Relaxed surfaces of Bi2PbSe2Te2 (Pnma)

Miller indices refer to the conventional cell with roughly a = 12.3 Å, b = 4.3 Å, c = 15.3 Å. A slab's termination, or an adsorbate's site, needn't be the most stable one. Unless it was free, the lattice is the bulk crystal's, which may come from another functional.

A (001) slab (8 Bi, 4 Pb, 8 Se and 8 Te atoms), relaxed in r2SCAN+rVV10 with the first 12 atoms held:
28
Lattice="4.3226 0 0 0 12.7176 0 0 0 28.8431" pbc="T T F"
Bi 1.081 7.911 11.808
Bi 3.242 11.754 12.029
Te 3.242 5.725 12.086
Pb 1.081 3.121 12.952
Se 3.242 9.442 13.517
Te 1.081 0.145 13.784
Te 1.081 6.504 15.059
Se 3.242 3.083 15.326
Pb 1.081 9.479 15.891
Bi 3.242 5.395 16.814
Te 3.242 12.084 16.757
Bi 1.081 1.553 17.035
Te 3.242 12.57 7.109
Se 1.081 3.358 7.665
Pb 3.242 9.643 8.434
Te 1.081 7.057 8.817
Bi 1.081 0.946 8.883
Bi 3.242 4.637 9.189
Se 1.081 10.537 10.205
Se 3.242 2.218 10.92
Se 3.242 8.577 17.923
Se 1.081 4.178 18.638
Bi 3.242 10.996 19.654
Te 1.081 0.698 20.026
Bi 1.081 7.305 19.96
Pb 3.242 3.284 20.409
Se 1.081 9.717 21.178
Te 3.242 6.212 21.734

A (101) slab (16 Bi, 8 Pb, 16 Se and 16 Te atoms), relaxed in r2SCAN+rVV10 with the first 30 atoms held:
56
Lattice="4.3226 0 0 0 20.1724 0 0 0 33.4342" pbc="T T F"
Bi 1.081 7.866 11.569
Bi 3.242 4.288 11.993
Se 1.081 10.479 12.426
Pb 1.081 20.029 12.662
Se 3.242 17.85 13.284
Bi 1.081 15.589 13.489
Se 3.242 7.202 13.74
Te 3.242 13.528 13.734
Te 1.081 3.625 13.96
Bi 3.242 10.118 14.691
Te 3.242 0.826 15.23
Pb 1.081 6.147 15.745
Te 1.081 11.711 16.213
Se 1.081 15.892 16.221
Bi 3.242 18.183 16.332
Bi 1.081 1.989 17.102
Se 3.242 4.28 17.213
Te 3.242 8.461 17.221
Pb 3.242 14.026 17.689
Te 1.081 19.346 18.204
Bi 1.081 10.055 18.743
Te 3.242 16.547 19.474
Te 1.081 6.644 19.7
Se 1.081 12.97 19.694
Bi 3.242 4.583 19.945
Se 1.081 2.322 20.15
Pb 3.242 0.143 20.772
Se 3.242 9.694 21.008
Bi 1.081 15.884 21.441
Bi 3.242 12.306 21.865
Te 3.242 2.448 6.899
Se 3.242 16.417 7.417
Bi 1.081 14.495 7.65
Pb 3.242 5.45 7.853
Te 1.081 11.537 8.081
Bi 1.081 1.981 8.952
Te 3.242 8.481 9.549
Se 1.081 4.862 9.63
Te 1.081 19.033 9.661
Bi 3.242 16.906 10.104
Pb 3.242 11.651 10.328
Se 1.081 14.775 10.318
Se 3.242 1.71 11.143
Se 1.081 18.462 22.291
Se 3.242 5.398 23.117
Pb 1.081 8.522 23.106
Bi 1.081 3.267 23.33
Te 3.242 1.139 23.773
Se 3.242 15.31 23.804
Te 1.081 11.692 23.885
Bi 3.242 18.191 24.483
Te 3.242 8.635 25.353
Pb 1.081 14.723 25.581
Bi 3.242 5.678 25.785
Se 1.081 3.756 26.018
Te 1.081 17.725 26.535

A (102) slab (16 Bi, 8 Pb, 16 Se and 16 Te atoms), relaxed in r2SCAN+rVV10 with the first 22 atoms held:
56
Lattice="4.3226 0 0 0 29.8686 0 0 0 27.0249" pbc="T T F"
Se 3.242 29.606 11.025
Se 1.081 14.835 11.126
Bi 3.242 8.879 11.59
Se 3.242 5.814 11.656
Bi 3.242 24.431 11.711
Te 1.081 18.75 11.856
Te 1.081 10.887 12.5
Se 1.081 22.365 12.651
Te 1.081 2.51 13.046
Pb 3.242 13.559 13.128
Pb 1.081 28.393 13.066
Pb 1.081 5.48 13.897
Te 3.242 16.528 13.979
Pb 3.242 20.514 13.959
Se 3.242 26.542 14.373
Te 3.242 8.152 14.525
Te 3.242 0.288 15.169
Bi 1.081 24.476 15.314
Bi 1.081 10.159 15.435
Se 1.081 13.225 15.369
Se 3.242 4.203 15.899
Se 1.081 19.302 16
Te 3.242 5.507 7.163
Te 3.242 27.729 7.268
Pb 3.242 8.862 7.526
Se 3.242 15.556 7.933
Pb 1.081 25.24 7.961
Te 3.242 19.313 8.323
Bi 1.081 13.685 8.657
Se 1.081 2.144 8.767
Bi 1.081 29.221 8.954
Se 3.242 23.412 9.15
Bi 1.081 5.401 9.183
Se 1.081 8.209 9.284
Te 3.242 11.488 9.258
Bi 1.081 20.811 9.764
Bi 3.242 16.899 10.378
Te 1.081 26.346 10.753
Bi 3.242 2.496 10.872
Bi 1.081 16.543 16.153
Te 3.242 22.561 16.272
Bi 1.081 2.14 16.647
Bi 3.242 28.096 17.26
Se 3.242 10.829 17.741
Te 1.081 7.55 17.766
Bi 3.242 13.638 17.841
Se 1.081 25.495 17.875
Bi 3.242 19.686 18.071
Se 3.242 16.894 18.257
Bi 3.242 5.354 18.368
Te 1.081 29.595 18.702
Se 1.081 3.482 19.092
Pb 3.242 23.667 19.064
Pb 1.081 10.177 19.499
Te 1.081 21.179 19.757
Te 1.081 13.532 19.862

A (011) slab (24 Bi, 12 Pb, 24 Se and 24 Te atoms), relaxed in r2SCAN+rVV10 with the first 28 atoms held:
84
Lattice="12.7176 0 0 0 16.2442 0 0 0 26.4787" pbc="T T F"
Se 3.276 4.358 11.397
Se 3.083 12.48 11.397
Te 6.992 5.737 11.777
Bi 0.963 5.792 11.793
Bi 5.395 13.914 11.793
Te 12.084 13.859 11.777
Se 10.488 6.911 12.101
Se 8.589 15.033 12.101
Bi 11.165 0.392 12.544
Bi 7.911 8.514 12.544
Pb 3.238 1.494 12.848
Pb 3.121 9.616 12.848
Te 6.213 2.296 13.07
Te 0.145 10.418 13.07
Te 12.572 3.525 13.409
Te 6.504 11.648 13.409
Pb 9.597 4.327 13.63
Pb 9.479 12.449 13.63
Bi 4.806 5.43 13.935
Bi 1.553 13.552 13.935
Se 2.23 7.033 14.377
Se 4.129 15.155 14.377
Bi 7.322 0.03 14.686
Te 0.634 0.084 14.701
Te 5.725 8.206 14.701
Bi 11.754 8.152 14.686
Se 9.634 1.464 15.082
Se 9.442 9.586 15.082
Se 3.215 5.43 7.201
Te 7.028 6.742 7.165
Se 3.144 13.552 7.201
Te 12.048 14.864 7.165
Bi 1.146 6.968 7.88
Bi 5.213 15.09 7.88
Bi 11.17 1.207 8.044
Bi 7.907 9.329 8.044
Se 8.735 0.081 8.248
Se 10.341 8.203 8.248
Te 6.065 3.348 8.499
Te 0.294 11.47 8.499
Pb 3.049 3.018 8.864
Pb 3.309 11.14 8.864
Te 12.484 4.753 9.173
Te 6.592 12.875 9.173
Bi 5.101 6.256 9.346
Bi 1.258 14.378 9.346
Pb 9.503 5.737 9.571
Pb 9.574 13.859 9.571
Se 2.262 8.055 10.062
Se 4.097 16.177 10.062
Te 0.383 1.086 10.277
Te 5.975 9.208 10.277
Bi 7.328 1.435 10.426
Bi 11.749 9.557 10.426
Se 9.627 2.779 11.042
Se 9.45 10.901 11.042
Se 3.268 3.043 15.437
Se 3.091 11.165 15.437
Bi 0.969 4.387 16.053
Bi 5.39 12.509 16.053
Te 6.742 4.735 16.201
Te 12.334 12.857 16.201
Se 10.456 5.889 16.417
Se 8.62 14.011 16.417
Pb 3.144 0.085 16.908
Pb 3.215 8.207 16.908
Bi 7.617 7.688 17.132
Bi 11.459 15.81 17.132
Te 6.126 1.069 17.306
Te 0.233 9.191 17.306
Pb 9.408 2.804 17.615
Pb 9.668 10.926 17.615
Te 12.424 2.474 17.98
Te 6.653 10.596 17.98
Se 2.376 5.74 18.231
Se 3.983 13.862 18.231
Bi 4.811 4.615 18.435
Bi 1.548 12.737 18.435
Bi 11.572 6.975 18.599
Bi 7.504 15.097 18.599
Se 9.573 0.392 19.278
Te 5.689 7.202 19.314
Se 9.503 8.514 19.278
Te 0.67 15.324 19.314
